Relaxed surfaces of NiRu (Pmmn)

Miller indices refer to the conventional cell with roughly a = 2.7 Å, b = 3.7 Å, c = 5.1 Å. A slab's termination, or an adsorbate's site, needn't be the most stable one. Unless it was free, the lattice is the bulk crystal's, which may come from another functional.

A (110) slab (20 Ni and 20 Ru atoms), relaxed in r2SCAN:
40
Lattice="4.4782 0 0 0 10.1708 0 0 0 22.9348" pbc="T T F"
Ni 3.223 0.58 7.276
Ru 1.054 1.881 7.268
Ru 3.293 3.205 7.268
Ni 0.984 4.506 7.276
Ni 3.223 5.665 7.276
Ru 1.054 6.966 7.268
Ru 3.293 8.29 7.268
Ni 0.984 9.591 7.276
Ru 3.985 1.934 9.318
Ru 1.746 3.151 9.318
Ru 3.985 7.019 9.318
Ru 1.746 8.237 9.318
Ni 1.734 0.573 9.353
Ni 3.973 4.512 9.353
Ni 1.734 5.659 9.353
Ni 3.973 9.597 9.353
Ni 0.191 0.584 11.467
Ru 2.431 1.902 11.467
Ru 0.191 3.184 11.467
Ni 2.431 4.501 11.467
Ni 0.191 5.67 11.467
Ru 2.431 6.987 11.467
Ru 0.191 8.269 11.467
Ni 2.431 9.587 11.467
Ni 3.127 0.573 13.582
Ru 0.876 1.934 13.617
Ru 3.115 3.151 13.617
Ni 0.888 4.512 13.582
Ni 3.127 5.659 13.582
Ru 0.876 7.019 13.617
Ru 3.115 8.237 13.617
Ni 0.888 9.597 13.582
Ni 1.638 0.58 15.659
Ru 3.807 1.881 15.667
Ru 1.568 3.205 15.667
Ni 3.877 4.506 15.659
Ni 1.638 5.665 15.659
Ru 3.807 6.966 15.667
Ru 1.568 8.29 15.667
Ni 3.877 9.591 15.659

A (001) slab (8 Ni and 8 Ru atoms, net moment 0.7 μB), relaxed in r2SCAN:
16
Lattice="2.6301 0 0 0 3.6245 0 0 0 33.6087" pbc="T T F"
Ni 1.973 2.718 7.314
Ru 0.658 0.906 8.554
Ru 1.973 2.718 9.807
Ni 0.658 0.906 11.146
Ni 1.973 2.718 12.286
Ru 0.658 0.906 13.624
Ru 1.973 2.718 14.891
Ni 0.658 0.906 16.227
Ni 1.973 2.718 17.381
Ru 0.658 0.906 18.717
Ru 1.973 2.718 19.985
Ni 0.658 0.906 21.323
Ni 1.973 2.718 22.462
Ru 0.658 0.906 23.802
Ru 1.973 2.718 25.054
Ni 0.658 0.906 26.295

A (012) slab (20 Ni and 20 Ru atoms), relaxed in r2SCAN:
40
Lattice="2.6301 0 0 0 17.7099 0 0 0 22.8432" pbc="T T F"
Ni 0.658 0.411 7.237
Ni 0.658 9.266 7.237
Ni 1.973 2.563 7.324
Ru 0.658 4.785 7.318
Ru 1.973 7.027 7.322
Ni 1.973 11.418 7.324
Ru 0.658 13.639 7.318
Ru 1.973 15.882 7.322
Ru 1.973 1.12 9.346
Ni 0.658 3.364 9.294
Ni 1.973 5.513 9.349
Ru 0.658 7.781 9.339
Ru 1.973 9.975 9.346
Ni 0.658 12.219 9.294
Ni 1.973 14.368 9.349
Ru 0.658 16.636 9.339
Ru 0.658 1.888 11.419
Ru 1.973 4.093 11.424
Ni 0.658 6.346 11.359
Ru 0.658 10.743 11.419
Ru 1.973 12.948 11.424
Ni 0.658 15.201 11.359
Ni 1.973 8.49 11.484
Ni 1.973 17.345 11.484
Ni 0.658 0.468 13.494
Ni 1.973 2.617 13.549
Ru 0.658 4.861 13.497
Ru 1.973 7.055 13.504
Ni 0.658 9.323 13.494
Ni 1.973 11.472 13.549
Ru 0.658 13.716 13.497
Ru 1.973 15.91 13.504
Ru 1.973 1.196 15.525
Ni 0.658 3.418 15.519
Ru 0.658 7.809 15.521
Ru 1.973 10.051 15.525
Ni 0.658 12.273 15.519
Ru 0.658 16.664 15.521
Ni 1.973 5.57 15.606
Ni 1.973 14.425 15.606

A (011) slab (16 Ni and 16 Ru atoms), relaxed in r2SCAN:
32
Lattice="2.6301 0 0 0 12.4898 0 0 0 25.4197" pbc="T T F"
Ni 1.973 4.198 7.326
Ni 1.973 10.443 7.326
Ru 0.658 0.024 8.003
Ru 0.658 6.269 8.003
Ru 1.973 2.125 8.64
Ru 1.973 8.37 8.64
Ni 0.658 4.253 9.378
Ni 0.658 10.498 9.378
Ni 1.973 0.017 10.147
Ni 1.973 6.262 10.147
Ru 0.658 2.149 10.851
Ru 0.658 8.394 10.851
Ru 1.973 4.221 11.607
Ru 1.973 10.466 11.607
Ni 0.658 0.122 12.308
Ni 0.658 6.367 12.308
Ni 1.973 2.114 13.111
Ni 1.973 8.359 13.111
Ru 0.658 4.26 13.813
Ru 0.658 10.505 13.813
Ru 1.973 0.087 14.569
Ru 1.973 6.332 14.569
Ni 0.658 2.219 15.273
Ni 0.658 8.463 15.273
Ni 1.973 4.228 16.041
Ni 1.973 10.472 16.041
Ru 0.658 0.111 16.78
Ru 0.658 6.355 16.78
Ru 1.973 2.212 17.417
Ru 1.973 8.457 17.417
Ni 0.658 4.282 18.094
Ni 0.658 10.527 18.094

A (013) slab (28 Ni and 28 Ru atoms, net moment 0.9 μB), relaxed in r2SCAN:
56
Lattice="2.6301 0 0 0 24.008 0 0 0 26.4274" pbc="T T F"
Ni 0.658 0.496 7.33
Ru 1.973 22.357 7.722
Ru 0.658 20.163 8.113
Ni 1.973 17.988 8.498
Ni 0.658 3.813 8.848
Ni 0.658 15.867 8.778
Ru 1.973 1.643 9.214
Ru 1.973 13.682 9.241
Ru 0.658 11.473 9.613
Ru 0.658 23.472 9.575
Ni 1.973 9.282 9.999
Ni 1.973 21.238 9.987
Ni 0.658 7.153 10.281
Ni 0.658 19.123 10.307
Ru 1.973 4.943 10.73
Ru 1.973 16.929 10.739
Ru 0.658 2.762 11.112
Ru 0.658 14.768 11.102
Ni 1.973 12.539 11.493
Ni 1.973 0.531 11.55
Ni 0.658 10.415 11.805
Ni 0.658 22.406 11.806
Ru 1.973 8.21 12.228
Ru 1.973 20.217 12.281
Ru 0.658 6.051 12.636
Ru 0.658 18.043 12.651
Ni 1.973 3.836 13.085
Ni 1.973 15.84 13.096
Ni 0.658 1.705 13.342
Ni 0.658 13.708 13.332
Ru 1.973 11.505 13.776
Ru 1.973 23.497 13.792
Ru 0.658 9.332 14.147
Ru 0.658 21.339 14.199
Ni 1.973 7.142 14.622
Ni 1.973 19.134 14.622
Ni 0.658 5.01 14.877
Ni 0.658 17.01 14.935
Ru 1.973 2.779 15.316
Ru 1.973 14.781 15.326
Ru 0.658 0.598 15.697
Ru 0.658 12.62 15.688
Ni 1.973 10.426 16.12
Ni 1.973 22.395 16.146
Ni 0.658 8.311 16.441
Ni 0.658 20.267 16.428
Ru 1.973 18.076 16.814
Ru 1.973 6.077 16.853
Ru 0.658 3.897 17.214
Ru 0.658 15.866 17.186
Ni 1.973 1.728 17.58
Ni 1.973 13.682 17.65
Ni 0.658 11.561 17.929
Ru 1.973 9.386 18.314
Ru 0.658 7.191 18.705
Ni 1.973 5.044 19.097
